Relaxed crystal structures

Al23Ge6MoO48 (Pm), relaxed in r2SCAN:
{"group": "Pm", "cell": {"a": 11.797, "b": 8.785, "c": 9.179, "beta": 124.72}, "sites": [["Mo", "1a", 0.2373, 0, 0.6318], ["Al", "2c", 0.2383, 0.3385, 0.634], ["Al", "1a", 0.7621, 0, 0.3671], ["Al", "2c", 0.7604, 0.334, 0.365], ["Al", "1a", 0.4618, 0, 0.2826], ["Al", "2c", 0.463, 0.334, 0.2854], ["Al", "1a", 0.54, 0, 0.7126], ["Al", "2c", 0.5382, 0.334, 0.7141], ["Ge", "1a", -0.0026, 0, 0.0003], ["Ge", "2c", -0.0015, 0.3341, 0.0003], ["O", "1a", 0.1011, 0, 0.7059], ["O", "2c", 0.1053, 0.3336, 0.69], ["O", "1a", 0.8985, 0, 0.3173], ["O", "2c", 0.8919, 0.3345, 0.3108], ["O", "1a", 0.1627, 0, 0.2206], ["O", "2c", 0.1659, 0.3356, 0.2171], ["O", "1a", 0.8334, 0, 0.7789], ["O", "2c", 0.8336, 0.3336, 0.7797], ["O", "1a", 0.3609, 0, 0.5306], ["O", "2c", 0.3572, 0.3344, 0.5381], ["O", "1a", 0.6434, 0, 0.4585], ["O", "2c", 0.6443, 0.3331, 0.4596], ["O", "1a", 0.4417, 0, 0.0763], ["O", "2c", 0.4445, 0.335, 0.0813], ["O", "1a", 0.5567, 0, 0.9166], ["O", "2c", 0.5651, 0.335, 0.9244], ["Al", "1b", 0.7393, 0.5, 0.6361], ["Al", "2c", 0.7388, 0.1673, 0.6354], ["Al", "1b", 0.2618, 0.5, 0.3628], ["Al", "2c", 0.2603, 0.1696, 0.3587], ["Al", "1b", 0.9622, 0.5, 0.2873], ["Al", "2c", 0.96, 0.169, 0.2843], ["Al", "1b", 0.0365, 0.5, 0.7144], ["Al", "2c", 0.0344, 0.1702, 0.7179], ["Ge", "1b", 0.5027, 0.5, 0.0007], ["Ge", "2c", 0.5039, 0.1688, 0.0027], ["O", "1b", 0.6072, 0.5, 0.6891], ["O", "2c", 0.6076, 0.1677, 0.6899], ["O", "1b", 0.3936, 0.5, 0.3087], ["O", "2c", 0.3915, 0.1671, 0.3037], ["O", "1b", 0.6671, 0.5, 0.2218], ["O", "2c", 0.6687, 0.1657, 0.221], ["O", "1b", 0.3363, 0.5, 0.7802], ["O", "2c", 0.3384, 0.1829, 0.7873], ["O", "1b", 0.8549, 0.5, 0.5412], ["O", "2c", 0.854, 0.1678, 0.5407], ["O", "1b", 0.1446, 0.5, 0.4601], ["O", "2c", 0.1418, 0.1843, 0.4506], ["O", "1b", 0.9391, 0.5, 0.0794], ["O", "2c", 0.9367, 0.1672, 0.0771], ["O", "1b", 0.0577, 0.5, 0.9206], ["O", "2c", 0.0582, 0.1684, 0.9252]]}

Al24Ge5TcO48 (P2/m), relaxed in r2SCAN:
{"group": "P2/m", "cell": {"a": 11.716, "b": 8.767, "c": 9.163, "beta": 124.3}, "sites": [["Tc", "1a", 0, 0, 0], ["Ge", "2i", 0, 0.3364, 0], ["Ge", "1e", 0.5, 0.5, 0], ["Ge", "2j", 0.5, 0.1668, 0], ["Al", "2m", 0.2414, 0, 0.6385], ["Al", "4o", 0.2403, 0.3337, 0.6371], ["Al", "2m", 0.4603, 0, 0.2836], ["Al", "4o", 0.4621, 0.3335, 0.2854], ["O", "2m", 0.1062, 0, 0.6904], ["O", "4o", 0.106, 0.3344, 0.6875], ["O", "2m", 0.1736, 0, 0.2341], ["O", "4o", 0.1658, 0.3334, 0.2216], ["O", "2m", 0.3586, 0, 0.547], ["O", "4o", 0.3562, 0.3335, 0.5414], ["O", "2m", 0.4383, 0, 0.0767], ["O", "4o", 0.4391, 0.3336, 0.0779], ["Al", "2n", 0.74, 0.5, 0.636], ["Al", "4o", 0.7366, 0.1681, 0.6303], ["Al", "2n", 0.9637, 0.5, 0.2872], ["Al", "4o", 0.964, 0.1681, 0.2895], ["O", "2n", 0.6066, 0.5, 0.6892], ["O", "4o", 0.6065, 0.1672, 0.6888], ["O", "2n", 0.6649, 0.5, 0.2196], ["O", "4o", 0.6653, 0.1673, 0.2187], ["O", "2n", 0.8547, 0.5, 0.5396], ["O", "4o", 0.8546, 0.167, 0.5374], ["O", "2n", 0.939, 0.5, 0.0781], ["O", "4o", 0.9376, 0.1761, 0.0802]]}

Al24Ge5TcO48 (P2/m), relaxed in PBE0:
{"group": "P2/m", "cell": {"a": 11.715, "b": 8.755, "c": 9.147, "beta": 124.24}, "sites": [["Tc", "1a", 0, 0, 0], ["Ge", "2i", 0, 0.3363, 0], ["Ge", "1e", 0.5, 0.5, 0], ["Ge", "2j", 0.5, 0.1668, 0], ["Al", "2m", 0.2415, 0, 0.6388], ["Al", "4o", 0.2405, 0.3337, 0.6375], ["Al", "2m", 0.461, 0, 0.2845], ["Al", "4o", 0.4628, 0.3335, 0.2862], ["O", "2m", 0.1059, 0, 0.6902], ["O", "4o", 0.1058, 0.3344, 0.6875], ["O", "2m", 0.1732, 0, 0.2329], ["O", "4o", 0.1659, 0.3334, 0.2211], ["O", "2m", 0.3582, 0, 0.5464], ["O", "4o", 0.3559, 0.3335, 0.541], ["O", "2m", 0.4395, 0, 0.0777], ["O", "4o", 0.4403, 0.3336, 0.0788], ["Al", "2n", 0.7402, 0.5, 0.6364], ["Al", "4o", 0.7369, 0.168, 0.6309], ["Al", "2n", 0.9643, 0.5, 0.2879], ["Al", "4o", 0.9646, 0.168, 0.2902], ["O", "2n", 0.6063, 0.5, 0.6891], ["O", "4o", 0.6062, 0.1672, 0.6888], ["O", "2n", 0.665, 0.5, 0.2192], ["O", "4o", 0.6653, 0.1672, 0.2183], ["O", "2n", 0.8544, 0.5, 0.5393], ["O", "4o", 0.8543, 0.167, 0.5372], ["O", "2n", 0.9402, 0.5, 0.079], ["O", "4o", 0.939, 0.1755, 0.0811]]}

Al23Ge6RuO48 (Pm), relaxed in r2SCAN:
{"group": "Pm", "cell": {"a": 11.795, "b": 8.77, "c": 9.195, "beta": 124.9}, "sites": [["Ru", "1a", 0.4427, 0, 0.27], ["Al", "1a", 0.2406, 0, 0.6383], ["Al", "2c", 0.2392, 0.3353, 0.6375], ["Al", "1a", 0.7618, 0, 0.3656], ["Al", "2c", 0.7617, 0.333, 0.3647], ["Al", "2c", 0.4635, 0.3377, 0.2826], ["Al", "1a", 0.5369, 0, 0.7072], ["Al", "2c", 0.5358, 0.3336, 0.7088], ["Ge", "1a", -0.0005, 0, 0.0015], ["Ge", "2c", -0.0037, 0.334, -0.0003], ["O", "1a", 0.1109, 0, 0.6971], ["O", "2c", 0.1095, 0.3335, 0.6956], ["O", "1a", 0.8934, 0, 0.312], ["O", "2c", 0.8928, 0.3337, 0.3102], ["O", "1a", 0.1659, 0, 0.2214], ["O", "2c", 0.1571, 0.3362, 0.2227], ["O", "1a", 0.8358, 0, 0.782], ["O", "2c", 0.8328, 0.3332, 0.7783], ["O", "1a", 0.3538, 0, 0.5382], ["O", "2c", 0.3524, 0.3368, 0.5416], ["O", "1a", 0.6558, 0, 0.4679], ["O", "2c", 0.645, 0.3334, 0.457], ["O", "1a", 0.4367, 0, 0.0517], ["O", "2c", 0.4423, 0.3318, 0.0764], ["O", "1a", 0.5669, 0, 0.918], ["O", "2c", 0.5637, 0.3348, 0.92], ["Al", "1b", 0.7391, 0.5, 0.6337], ["Al", "2c", 0.7411, 0.1662, 0.6356], ["Al", "1b", 0.2595, 0.5, 0.3643], ["Al", "2c", 0.2537, 0.1702, 0.367], ["Al", "1b", 0.9618, 0.5, 0.2851], ["Al", "2c", 0.9602, 0.1668, 0.2851], ["Al", "1b", 0.0387, 0.5, 0.7174], ["Al", "2c", 0.0398, 0.1669, 0.7184], ["Ge", "1b", 0.5019, 0.5, -0.0004], ["Ge", "2c", 0.5053, 0.168, -0.0054], ["O", "1b", 0.6042, 0.5, 0.683], ["O", "2c", 0.6044, 0.1675, 0.6825], ["O", "1b", 0.39, 0.5, 0.3049], ["O", "2c", 0.3807, 0.1919, 0.3132], ["O", "1b", 0.6666, 0.5, 0.2201], ["O", "2c", 0.6668, 0.1658, 0.2193], ["O", "1b", 0.3358, 0.5, 0.7827], ["O", "2c", 0.3373, 0.1686, 0.7761], ["O", "1b", 0.8567, 0.5, 0.5413], ["O", "2c", 0.8585, 0.1684, 0.5418], ["O", "1b", 0.1423, 0.5, 0.4637], ["O", "2c", 0.1423, 0.1658, 0.4607], ["O", "1b", 0.9323, 0.5, 0.0734], ["O", "2c", 0.9374, 0.1655, 0.0778], ["O", "1b", 0.0585, 0.5, 0.9234], ["O", "2c", 0.0603, 0.1678, 0.9248]]}

Al24SnGe4TcO48 (P2), relaxed in r2SCAN:
{"group": "P2", "cell": {"a": 11.707, "b": 8.809, "c": 9.206, "beta": 124.1}, "sites": [["Tc", "1a", 0, -0.0032, 0], ["Sn", "1a", 0, 0.3354, 0], ["Ge", "1a", 0, 0.6675, 0], ["Ge", "1c", 0.5, 0.5003, 0], ["Ge", "1c", 0.5, 0.1667, 0], ["Ge", "1c", 0.5, 0.8333, 0], ["Al", "2e", 0.2423, -0.0005, 0.6395], ["Al", "2e", 0.2422, 0.3339, 0.6398], ["Al", "2e", 0.2413, 0.667, 0.6379], ["Al", "2e", 0.4599, -0.0001, 0.2829], ["Al", "2e", 0.4599, 0.3335, 0.2829], ["Al", "2e", 0.4615, 0.6668, 0.2846], ["O", "2e", 0.105, -0.002, 0.6856], ["O", "2e", 0.1048, 0.335, 0.6867], ["O", "2e", 0.1049, 0.6676, 0.6835], ["O", "2e", 0.1739, 0.0004, 0.2347], ["O", "2e", 0.1755, 0.3328, 0.2365], ["O", "2e", 0.1669, 0.6667, 0.2224], ["O", "2e", 0.3592, 0.0002, 0.5478], ["O", "2e", 0.3592, 0.3334, 0.5484], ["O", "2e", 0.3571, 0.6667, 0.5424], ["O", "2e", 0.4386, -0.0002, 0.0771], ["O", "2e", 0.4386, 0.3337, 0.0771], ["O", "2e", 0.4394, 0.6668, 0.0782], ["Al", "2e", 0.7365, 0.5017, 0.63], ["Al", "2e", 0.733, 0.1663, 0.624], ["Al", "2e", 0.7371, 0.8319, 0.6311], ["Al", "2e", 0.965, 0.5027, 0.2921], ["Al", "2e", 0.965, 0.1659, 0.2954], ["Al", "2e", 0.9654, 0.8321, 0.2914], ["O", "2e", 0.6058, 0.5005, 0.6882], ["O", "2e", 0.6055, 0.1666, 0.6877], ["O", "2e", 0.606, 0.833, 0.6885], ["O", "2e", 0.665, 0.5008, 0.2182], ["O", "2e", 0.6653, 0.1667, 0.2171], ["O", "2e", 0.6646, 0.8328, 0.2185], ["O", "2e", 0.8534, 0.5008, 0.5369], ["O", "2e", 0.8534, 0.1666, 0.5341], ["O", "2e", 0.8531, 0.8329, 0.5376], ["O", "2e", 0.9364, 0.5124, 0.0827], ["O", "2e", 0.9336, 0.1631, 0.0855], ["O", "2e", 0.9379, 0.8246, 0.0818]]}

Al24ZrGe4TcO48 (P2), relaxed in r2SCAN:
{"group": "P2", "cell": {"a": 11.712, "b": 8.809, "c": 9.226, "beta": 124.05}, "sites": [["Tc", "1a", 0, -0.0023, 0], ["Zr", "1a", 0, 0.3327, 0], ["Ge", "1a", 0, 0.668, 0], ["Ge", "1c", 0.5, 0.5004, 0], ["Ge", "1c", 0.5, 0.1666, 0], ["Ge", "1c", 0.5, 0.8332, 0], ["Al", "2e", 0.2426, -0.0008, 0.6396], ["Al", "2e", 0.243, 0.3339, 0.6409], ["Al", "2e", 0.2414, 0.6671, 0.6379], ["Al", "2e", 0.4598, -0.0002, 0.2826], ["Al", "2e", 0.4589, 0.3335, 0.2815], ["Al", "2e", 0.4614, 0.6667, 0.2845], ["O", "2e", 0.1045, -0.0029, 0.6833], ["O", "2e", 0.1045, 0.3352, 0.686], ["O", "2e", 0.1045, 0.6682, 0.6821], ["O", "2e", 0.1739, 0.0011, 0.2347], ["O", "2e", 0.1781, 0.3322, 0.2406], ["O", "2e", 0.1672, 0.6665, 0.2221], ["O", "2e", 0.3594, 0.0003, 0.548], ["O", "2e", 0.3607, 0.3332, 0.552], ["O", "2e", 0.3573, 0.6666, 0.5424], ["O", "2e", 0.4388, -0.0003, 0.0773], ["O", "2e", 0.4382, 0.3337, 0.0764], ["O", "2e", 0.4395, 0.6668, 0.0785], ["Al", "2e", 0.7353, 0.5015, 0.6281], ["Al", "2e", 0.7313, 0.1663, 0.6213], ["Al", "2e", 0.7375, 0.8319, 0.6319], ["Al", "2e", 0.9654, 0.5033, 0.2933], ["Al", "2e", 0.9654, 0.1652, 0.2983], ["Al", "2e", 0.9658, 0.8321, 0.2917], ["O", "2e", 0.6059, 0.5005, 0.6883], ["O", "2e", 0.6054, 0.1665, 0.6876], ["O", "2e", 0.606, 0.833, 0.6886], ["O", "2e", 0.6649, 0.5012, 0.2177], ["O", "2e", 0.6653, 0.1663, 0.2165], ["O", "2e", 0.6644, 0.8327, 0.2185], ["O", "2e", 0.8528, 0.5009, 0.5364], ["O", "2e", 0.853, 0.1665, 0.5332], ["O", "2e", 0.8526, 0.8328, 0.5381], ["O", "2e", 0.9376, 0.5144, 0.0853], ["O", "2e", 0.933, 0.1605, 0.0886], ["O", "2e", 0.9386, 0.8258, 0.0823]]}

Al24SnGe4TcO48 (C2), relaxed in r2SCAN:
{"group": "C2", "cell": {"a": 11.708, "b": 8.808, "c": 18.41, "beta": 124.09}, "sites": [["Tc", "2a", 0, -0.0033, 0], ["Sn", "2a", 0, 0.3353, 0], ["Ge", "2a", 0, 0.6675, 0], ["Ge", "2b", 0, 0.0001, 0.5], ["Ge", "2b", 0, 0.3331, 0.5], ["Ge", "2b", 0, 0.6666, 0.5], ["Al", "4c", 0.2438, -0.0003, 0.3207], ["Al", "4c", 0.2439, 0.3335, 0.3209], ["Al", "4c", 0.2425, 0.6667, 0.3201], ["Al", "4c", 0.765, 0.0012, 0.186], ["Al", "4c", 0.7646, 0.3322, 0.1853], ["Al", "4c", 0.7681, 0.6663, 0.1891], ["Al", "4c", 0.4669, 0.0024, 0.1476], ["Al", "4c", 0.4673, 0.332, 0.1473], ["Al", "4c", 0.4675, 0.6658, 0.1491], ["Al", "4c", 0.5418, -0.0001, 0.3599], ["Al", "4c", 0.5418, 0.3334, 0.36], ["Al", "4c", 0.5407, 0.6666, 0.3589], ["O", "4c", 0.1101, -0.0001, 0.3473], ["O", "4c", 0.11, 0.3333, 0.3471], ["O", "4c", 0.1106, 0.6667, 0.3478], ["O", "4c", 0.8995, -0.0016, 0.1605], ["O", "4c", 0.8993, 0.3345, 0.1596], ["O", "4c", 0.9003, 0.6673, 0.1623], ["O", "4c", 0.1751, 0.0003, 0.1175], ["O", "4c", 0.1765, 0.3327, 0.1185], ["O", "4c", 0.1689, 0.6667, 0.1114], ["O", "4c", 0.8364, 0.0007, 0.3912], ["O", "4c", 0.8364, 0.3327, 0.3911], ["O", "4c", 0.8366, 0.6665, 0.3917], ["O", "4c", 0.3609, -0.0002, 0.275], ["O", "4c", 0.3608, 0.3334, 0.2754], ["O", "4c", 0.3592, 0.6667, 0.272], ["O", "4c", 0.6485, 0.001, 0.2328], ["O", "4c", 0.6486, 0.3326, 0.2326], ["O", "4c", 0.6488, 0.6663, 0.2339], ["O", "4c", 0.9379, 0.5124, 0.0424], ["O", "4c", 0.935, 0.1629, 0.0437], ["O", "4c", 0.9394, 0.8244, 0.0421], ["O", "4c", 0.5624, -0.0005, 0.4623], ["O", "4c", 0.5625, 0.3337, 0.4624], ["O", "4c", 0.5615, 0.6667, 0.4615]]}

Al24SnGe4TcO48 (C2/m), relaxed in r2SCAN:
{"group": "C2/m", "cell": {"a": 11.705, "b": 8.812, "c": 18.391, "beta": 123.99}, "sites": [["Tc", "2a", 0, 0, 0], ["Ge", "4g", 0, 0.3363, 0], ["Sn", "2c", 0, 0, 0.5], ["Ge", "4h", 0, 0.3369, 0.5], ["Al", "4i", 0.2419, 0, 0.3194], ["Al", "8j", 0.237, 0.3321, 0.3151], ["Al", "4i", 0.7581, 0, 0.18], ["Al", "8j", 0.7626, 0.3323, 0.1838], ["Al", "4i", 0.4619, 0, 0.1425], ["Al", "8j", 0.4638, 0.3321, 0.1445], ["Al", "4i", 0.5379, 0, 0.357], ["Al", "8j", 0.5363, 0.331, 0.3545], ["O", "4i", 0.105, 0, 0.3444], ["O", "8j", 0.1047, 0.3348, 0.3419], ["O", "4i", 0.8944, 0, 0.155], ["O", "8j", 0.8947, 0.334, 0.1565], ["O", "4i", 0.1733, 0, 0.1165], ["O", "8j", 0.1661, 0.3327, 0.1096], ["O", "4i", 0.8255, 0, 0.3824], ["O", "8j", 0.8336, 0.3328, 0.39], ["O", "4i", 0.3573, 0, 0.2729], ["O", "8j", 0.355, 0.3327, 0.2688], ["O", "4i", 0.6426, 0, 0.2262], ["O", "8j", 0.6448, 0.3331, 0.2304], ["O", "4i", 0.4389, 0, 0.0388], ["O", "8j", 0.4384, 0.3242, 0.0405], ["O", "4i", 0.5608, 0, 0.4609], ["O", "8j", 0.5632, 0.3206, 0.4587]]}

Al24SnGe4TcO48 (Cm), relaxed in r2SCAN:
{"group": "Cm", "cell": {"a": 11.801, "b": 8.796, "c": 18.393, "beta": 124.23}, "sites": [["Tc", "2a", -0.0005, 0, -0.0014], ["Ge", "4b", -0.0007, 0.3369, -0.0019], ["Al", "2a", 0.002, 0, 0.5028], ["Ge", "4b", 0.0056, 0.3276, 0.5052], ["Sn", "2a", 0.2408, 0, 0.3215], ["Al", "2a", 0.7622, 0, 0.6828], ["Al", "4b", 0.2394, 0.3422, 0.3193], ["Al", "4b", 0.7602, 0.3367, 0.6808], ["Al", "2a", 0.7595, 0, 0.1807], ["Al", "2a", 0.2401, 0, 0.8178], ["Al", "4b", 0.7621, 0.3292, 0.181], ["Al", "4b", 0.2367, 0.3317, 0.8147], ["Al", "2a", 0.4629, 0, 0.1426], ["Al", "2a", 0.5366, 0, 0.8551], ["Al", "4b", 0.4608, 0.331, 0.142], ["Al", "4b", 0.5357, 0.3319, 0.8542], ["Al", "2a", 0.5438, 0, 0.3605], ["Al", "2a", 0.4618, 0, 0.6423], ["Al", "4b", 0.5312, 0.3288, 0.3593], ["Al", "4b", 0.4641, 0.3334, 0.644], ["O", "2a", 0.0957, 0, 0.3473], ["O", "2a", 0.8964, 0, 0.6574], ["O", "4b", 0.1041, 0.3319, 0.3437], ["O", "4b", 0.8959, 0.3335, 0.6569], ["O", "2a", 0.897, 0, 0.1561], ["O", "2a", 0.1066, 0, 0.8454], ["O", "4b", 0.8935, 0.3345, 0.1551], ["O", "4b", 0.1061, 0.3339, 0.8433], ["O", "2a", 0.173, 0, 0.1173], ["O", "2a", 0.8266, 0, 0.8836], ["O", "4b", 0.167, 0.3348, 0.1087], ["O", "4b", 0.8337, 0.3335, 0.8899], ["O", "2a", 0.8347, 0, 0.3899], ["O", "2a", 0.1681, 0, 0.6116], ["O", "4b", 0.835, 0.3189, 0.3941], ["O", "4b", 0.1702, 0.334, 0.6116], ["O", "2a", 0.3627, 0, 0.272], ["O", "2a", 0.6428, 0, 0.7269], ["O", "4b", 0.3531, 0.3323, 0.2688], ["O", "4b", 0.6453, 0.3335, 0.7308], ["O", "2a", 0.6431, 0, 0.2288], ["O", "2a", 0.3566, 0, 0.7717], ["O", "4b", 0.6421, 0.3254, 0.2279], ["O", "4b", 0.3554, 0.3329, 0.7701], ["O", "2a", 0.4419, 0, 0.0397], ["O", "2a", 0.56, 0, 0.9596], ["O", "4b", 0.4395, 0.3235, 0.0398], ["O", "4b", 0.5613, 0.3241, 0.9589], ["O", "2a", 0.5524, 0, 0.4587], ["O", "2a", 0.4405, 0, 0.5387], ["O", "4b", 0.5604, 0.3297, 0.4625], ["O", "4b", 0.4435, 0.3316, 0.5424]]}
